Relaxed structures from a DFT study of Ir(CO) adsorbed on Ir(111) precovered with 5.8 CO per nm²

They can include metastable forms and reference structures, such as a clean host or a free molecule. Learned potentials proposed many of the starting structures, and made any amorphous part.

A slab (C7Ir97O7), relaxed in rev-vdW-DF2 with the first 64 atoms held:
111
Lattice="10.9144 0 0 -5.4572 9.4522 0 0 0 27.5" pbc="T T F"
Ir 1.364 0.788 6
Ir 4.093 0.788 6
Ir 6.822 0.788 6
Ir 9.55 0.788 6
Ir 0 3.151 6
Ir 2.729 3.151 6
Ir 5.457 3.151 6
Ir 8.186 3.151 6
Ir -1.364 5.514 6
Ir 1.364 5.514 6
Ir 4.093 5.514 6
Ir 6.822 5.514 6
Ir -2.729 7.877 6
Ir 0 7.877 6
Ir 2.729 7.877 6
Ir 5.457 7.877 6
Ir 0 0 8.228
Ir 2.729 0 8.228
Ir 5.457 0 8.228
Ir 8.186 0 8.228
Ir -1.364 2.363 8.228
Ir 1.364 2.363 8.228
Ir 4.093 2.363 8.228
Ir 6.822 2.363 8.228
Ir -2.729 4.726 8.228
Ir 0 4.726 8.228
Ir 2.729 4.726 8.228
Ir 5.457 4.726 8.228
Ir -4.093 7.089 8.228
Ir -1.364 7.089 8.228
Ir 1.364 7.089 8.228
Ir 4.093 7.089 8.228
Ir 0 1.575 10.456
Ir 2.729 1.575 10.456
Ir 5.457 1.575 10.456
Ir 8.186 1.575 10.456
Ir -1.364 3.938 10.456
Ir 1.364 3.938 10.456
Ir 4.093 3.938 10.456
Ir 6.822 3.938 10.456
Ir -2.729 6.301 10.456
Ir 0 6.301 10.456
Ir 2.729 6.301 10.456
Ir 5.457 6.301 10.456
Ir -4.093 8.665 10.456
Ir -1.364 8.665 10.456
Ir 1.364 8.665 10.456
Ir 4.093 8.665 10.456
Ir 1.364 0.788 12.684
Ir 4.093 0.788 12.684
Ir 6.822 0.788 12.684
Ir 9.55 0.788 12.684
Ir 0 3.151 12.684
Ir 2.729 3.151 12.684
Ir 5.457 3.151 12.684
Ir 8.186 3.151 12.684
Ir -1.364 5.514 12.684
Ir 1.364 5.514 12.684
Ir 4.093 5.514 12.684
Ir 6.822 5.514 12.684
Ir -2.729 7.877 12.684
Ir 0 7.877 12.684
Ir 2.729 7.877 12.684
Ir 5.457 7.877 12.684
Ir 0.017 0.002 14.918
Ir 1.375 2.349 14.918
Ir 4.093 2.356 14.895
Ir 6.824 2.374 14.888
Ir 9.552 2.354 14.884
Ir 0.001 4.736 14.923
Ir 2.72 4.735 14.894
Ir 5.469 4.722 14.892
Ir 8.19 4.711 14.913
Ir -4.087 7.095 14.896
Ir -1.352 7.093 14.894
Ir 4.085 7.09 14.895
Ir -2.723 9.45 14.922
Ir 0.007 9.442 14.896
Ir 2.726 9.439 14.902
Ir 1.368 7.091 14.966
Ir 5.479 1.582 17.041
Ir 4.106 3.93 17.042
Ir -2.724 6.292 17.044
Ir 5.469 6.299 17.042
Ir 0.032 1.555 17.083
Ir 8.182 1.567 17.094
Ir -1.363 3.945 17.093
Ir 1.386 3.935 17.053
Ir -1.351 8.66 17.06
Ir 4.109 8.662 17.054
Ir 2.763 1.591 17.291
Ir 6.812 3.947 17.315
Ir -0.023 6.285 17.297
Ir 2.781 6.274 17.309
Ir -4.089 8.63 17.293
Ir 1.375 8.7 17.292
C 2.978 1.675 19.124
Ir -1.181 2.373 19.116
C 2.974 6.149 19.142
C -0.244 6.277 19.131
C -4.161 8.472 19.13
C 1.407 8.956 19.122
C 6.739 3.974 19.155
O 3.135 1.72 20.268
O 6.694 3.991 20.311
O 3.092 6.075 20.289
O -0.387 6.29 20.278
O -4.214 8.374 20.281
O 1.436 9.112 20.268
C -0.055 3.01 20.435
O 0.682 3.427 21.226

A slab (C7Ir97O7), relaxed in rev-vdW-DF2 with the first 64 atoms held:
111
Lattice="10.9144 0 0 -5.4572 9.4522 0 0 0 27.5" pbc="T T F"
Ir 1.364 0.788 6
Ir 4.093 0.788 6
Ir 6.822 0.788 6
Ir 9.55 0.788 6
Ir 0 3.151 6
Ir 2.729 3.151 6
Ir 5.457 3.151 6
Ir 8.186 3.151 6
Ir -1.364 5.514 6
Ir 1.364 5.514 6
Ir 4.093 5.514 6
Ir 6.822 5.514 6
Ir -2.729 7.877 6
Ir 0 7.877 6
Ir 2.729 7.877 6
Ir 5.457 7.877 6
Ir 0 0 8.228
Ir 2.729 0 8.228
Ir 5.457 0 8.228
Ir 8.186 0 8.228
Ir -1.364 2.363 8.228
Ir 1.364 2.363 8.228
Ir 4.093 2.363 8.228
Ir 6.822 2.363 8.228
Ir -2.729 4.726 8.228
Ir 0 4.726 8.228
Ir 2.729 4.726 8.228
Ir 5.457 4.726 8.228
Ir -4.093 7.089 8.228
Ir -1.364 7.089 8.228
Ir 1.364 7.089 8.228
Ir 4.093 7.089 8.228
Ir 0 1.575 10.456
Ir 2.729 1.575 10.456
Ir 5.457 1.575 10.456
Ir 8.186 1.575 10.456
Ir -1.364 3.938 10.456
Ir 1.364 3.938 10.456
Ir 4.093 3.938 10.456
Ir 6.822 3.938 10.456
Ir -2.729 6.301 10.456
Ir 0 6.301 10.456
Ir 2.729 6.301 10.456
Ir 5.457 6.301 10.456
Ir -4.093 8.665 10.456
Ir -1.364 8.665 10.456
Ir 1.364 8.665 10.456
Ir 4.093 8.665 10.456
Ir 1.364 0.788 12.684
Ir 4.093 0.788 12.684
Ir 6.822 0.788 12.684
Ir 9.55 0.788 12.684
Ir 0 3.151 12.684
Ir 2.729 3.151 12.684
Ir 5.457 3.151 12.684
Ir 8.186 3.151 12.684
Ir -1.364 5.514 12.684
Ir 1.364 5.514 12.684
Ir 4.093 5.514 12.684
Ir 6.822 5.514 12.684
Ir -2.729 7.877 12.684
Ir 0 7.877 12.684
Ir 2.729 7.877 12.684
Ir 5.457 7.877 12.684
Ir 0.009 0.001 14.915
Ir 1.377 2.34 14.912
Ir 4.093 2.354 14.893
Ir 6.824 2.373 14.886
Ir 9.544 2.355 14.882
Ir -0.007 4.725 14.902
Ir 2.729 4.73 14.887
Ir 5.479 4.73 14.895
Ir 8.184 4.721 14.941
Ir -4.079 7.084 14.919
Ir -1.368 7.091 14.899
Ir 1.378 7.097 14.924
Ir 4.093 7.085 14.904
Ir -2.734 9.444 14.929
Ir 0.002 9.442 14.898
Ir 2.724 9.437 14.903
Ir 5.477 1.567 17.039
Ir 4.1 3.935 17.037
Ir 1.377 3.951 17.044
Ir 0.021 1.569 17.079
Ir 8.175 1.553 17.093
Ir -1.325 3.937 17.098
Ir 0.017 6.281 17.056
Ir 5.452 6.294 17.058
Ir -1.338 8.658 17.059
Ir 4.095 8.661 17.057
Ir 2.762 1.595 17.292
Ir 6.795 3.921 17.294
Ir -2.686 6.296 17.279
Ir 2.755 6.272 17.312
Ir -4.11 8.658 17.284
Ir 1.362 8.675 17.304
C 2.958 1.705 19.125
Ir -1.208 2.382 19.126
C 6.617 3.779 19.126
C 2.862 6.123 19.148
C -2.443 6.269 19.111
C -4.35 8.65 19.115
C 1.274 8.829 19.141
O 3.095 1.772 20.271
O 6.501 3.683 20.274
O 2.939 6.029 20.298
O -2.274 6.232 20.254
O -4.516 8.655 20.26
O 1.218 8.931 20.291
C -0.106 3.16 20.386
O 0.613 3.699 21.118

A slab (C7Ir97O7), relaxed in rev-vdW-DF2 with the first 64 atoms held:
111
Lattice="10.9144 0 0 -5.4572 9.4522 0 0 0 27.5" pbc="T T F"
Ir 1.364 0.788 6
Ir 4.093 0.788 6
Ir 6.822 0.788 6
Ir 9.55 0.788 6
Ir 0 3.151 6
Ir 2.729 3.151 6
Ir 5.457 3.151 6
Ir 8.186 3.151 6
Ir -1.364 5.514 6
Ir 1.364 5.514 6
Ir 4.093 5.514 6
Ir 6.822 5.514 6
Ir -2.729 7.877 6
Ir 0 7.877 6
Ir 2.729 7.877 6
Ir 5.457 7.877 6
Ir 0 0 8.228
Ir 2.729 0 8.228
Ir 5.457 0 8.228
Ir 8.186 0 8.228
Ir -1.364 2.363 8.228
Ir 1.364 2.363 8.228
Ir 4.093 2.363 8.228
Ir 6.822 2.363 8.228
Ir -2.729 4.726 8.228
Ir 0 4.726 8.228
Ir 2.729 4.726 8.228
Ir 5.457 4.726 8.228
Ir -4.093 7.089 8.228
Ir -1.364 7.089 8.228
Ir 1.364 7.089 8.228
Ir 4.093 7.089 8.228
Ir 0 1.575 10.456
Ir 2.729 1.575 10.456
Ir 5.457 1.575 10.456
Ir 8.186 1.575 10.456
Ir -1.364 3.938 10.456
Ir 1.364 3.938 10.456
Ir 4.093 3.938 10.456
Ir 6.822 3.938 10.456
Ir -2.729 6.301 10.456
Ir 0 6.301 10.456
Ir 2.729 6.301 10.456
Ir 5.457 6.301 10.456
Ir -4.093 8.665 10.456
Ir -1.364 8.665 10.456
Ir 1.364 8.665 10.456
Ir 4.093 8.665 10.456
Ir 1.364 0.788 12.684
Ir 4.093 0.788 12.684
Ir 6.822 0.788 12.684
Ir 9.55 0.788 12.684
Ir 0 3.151 12.684
Ir 2.729 3.151 12.684
Ir 5.457 3.151 12.684
Ir 8.186 3.151 12.684
Ir -1.364 5.514 12.684
Ir 1.364 5.514 12.684
Ir 4.093 5.514 12.684
Ir 6.822 5.514 12.684
Ir -2.729 7.877 12.684
Ir 0 7.877 12.684
Ir 2.729 7.877 12.684
Ir 5.457 7.877 12.684
Ir -0.003 0.012 14.915
Ir -1.356 2.362 14.891
Ir 1.373 2.355 14.902
Ir 4.123 2.366 14.92
Ir 6.816 2.373 14.92
Ir -2.724 4.718 14.892
Ir 0.008 4.732 14.892
Ir 2.743 4.717 14.889
Ir 5.458 4.705 14.946
Ir -1.349 7.092 14.917
Ir 1.348 7.086 14.9
Ir 4.091 7.075 14.881
Ir 6.819 7.077 14.898
Ir -0.006 9.445 14.92
Ir 2.727 9.448 14.905
Ir -2.717 9.451 14.895
Ir 2.728 1.57 17.05
Ir -1.34 3.932 17.04
Ir 1.374 3.932 17.039
Ir -2.732 6.299 17.044
Ir 8.221 1.558 17.056
Ir 2.716 6.299 17.095
Ir 5.494 6.308 17.087
Ir 1.396 8.65 17.059
Ir -4.083 8.656 17.053
Ir 4.089 8.704 17.087
Ir 5.491 1.548 17.262
Ir 0.019 1.575 17.312
Ir 4.069 3.936 17.305
Ir 6.88 3.955 17.3
Ir 0.021 6.27 17.296
Ir -1.396 8.652 17.3
C 5.696 1.435 19.097
C 3.842 3.96 19.135
C 7.103 4.143 19.124
C 0.152 6.078 19.129
Ir 4.22 7.212 19.106
C -1.644 8.586 19.13
C 0.027 1.686 19.153
O 5.839 1.364 20.242
O 0.031 1.766 20.305
O 3.698 3.977 20.284
O 7.239 4.291 20.262
O 0.245 5.949 20.273
O -1.807 8.529 20.272
C 5.359 7.809 20.435
O 6.111 8.178 21.235

A slab (C6Ir96O6), relaxed in rev-vdW-DF2 with the first 64 atoms held:
108
Lattice="10.9144 0 0 -5.4572 9.4522 0 0 0 27.5" pbc="T T F"
Ir 1.364 0.788 6
Ir 4.093 0.788 6
Ir 6.822 0.788 6
Ir 9.55 0.788 6
Ir 0 3.151 6
Ir 2.729 3.151 6
Ir 5.457 3.151 6
Ir 8.186 3.151 6
Ir -1.364 5.514 6
Ir 1.364 5.514 6
Ir 4.093 5.514 6
Ir 6.822 5.514 6
Ir -2.729 7.877 6
Ir 0 7.877 6
Ir 2.729 7.877 6
Ir 5.457 7.877 6
Ir 0 0 8.228
Ir 2.729 0 8.228
Ir 5.457 0 8.228
Ir 8.186 0 8.228
Ir -1.364 2.363 8.228
Ir 1.364 2.363 8.228
Ir 4.093 2.363 8.228
Ir 6.822 2.363 8.228
Ir -2.729 4.726 8.228
Ir 0 4.726 8.228
Ir 2.729 4.726 8.228
Ir 5.457 4.726 8.228
Ir -4.093 7.089 8.228
Ir -1.364 7.089 8.228
Ir 1.364 7.089 8.228
Ir 4.093 7.089 8.228
Ir 0 1.575 10.456
Ir 2.729 1.575 10.456
Ir 5.457 1.575 10.456
Ir 8.186 1.575 10.456
Ir -1.364 3.938 10.456
Ir 1.364 3.938 10.456
Ir 4.093 3.938 10.456
Ir 6.822 3.938 10.456
Ir -2.729 6.301 10.456
Ir 0 6.301 10.456
Ir 2.729 6.301 10.456
Ir 5.457 6.301 10.456
Ir -4.093 8.665 10.456
Ir -1.364 8.665 10.456
Ir 1.364 8.665 10.456
Ir 4.093 8.665 10.456
Ir 1.364 0.788 12.684
Ir 4.093 0.788 12.684
Ir 6.822 0.788 12.684
Ir 9.55 0.788 12.684
Ir 0 3.151 12.684
Ir 2.729 3.151 12.684
Ir 5.457 3.151 12.684
Ir 8.186 3.151 12.684
Ir -1.364 5.514 12.684
Ir 1.364 5.514 12.684
Ir 4.093 5.514 12.684
Ir 6.822 5.514 12.684
Ir -2.729 7.877 12.684
Ir 0 7.877 12.684
Ir 2.729 7.877 12.684
Ir 5.457 7.877 12.684
Ir 2.729 0 14.926
Ir -1.354 2.357 14.891
Ir 1.383 2.356 14.901
Ir 4.09 2.354 14.898
Ir 6.821 2.371 14.895
Ir 0.009 4.742 14.901
Ir 2.729 4.738 14.898
Ir 5.467 4.72 14.897
Ir 8.178 4.722 14.895
Ir -4.087 7.096 14.898
Ir -1.352 7.091 14.901
Ir 4.082 7.083 14.898
Ir -5.442 9.438 14.901
Ir 0.004 9.441 14.901
Ir 2.719 9.436 14.901
Ir 1.367 7.087 14.968
Ir 5.467 1.582 17.045
Ir 4.11 3.926 17.045
Ir -2.73 6.289 17.044
Ir 5.476 6.292 17.045
Ir -0.012 1.582 17.065
Ir 8.222 1.578 17.05
Ir -1.349 3.905 17.05
Ir 1.363 3.92 17.052
Ir -1.355 8.659 17.065
Ir 4.108 8.674 17.052
Ir 2.743 1.593 17.288
Ir 6.839 3.928 17.313
Ir -0.031 6.273 17.291
Ir 2.779 6.272 17.296
Ir -4.101 8.642 17.289
Ir 1.372 8.705 17.291
C 2.842 1.745 19.127
C -0.22 6.146 19.126
C 2.987 6.154 19.129
C -4.171 8.474 19.127
C 1.376 8.928 19.126
C 6.837 3.929 19.157
O 2.909 1.846 20.276
O 6.835 3.93 20.312
O -0.332 6.066 20.273
O 3.117 6.082 20.276
O -4.213 8.361 20.276
O 1.378 9.06 20.274
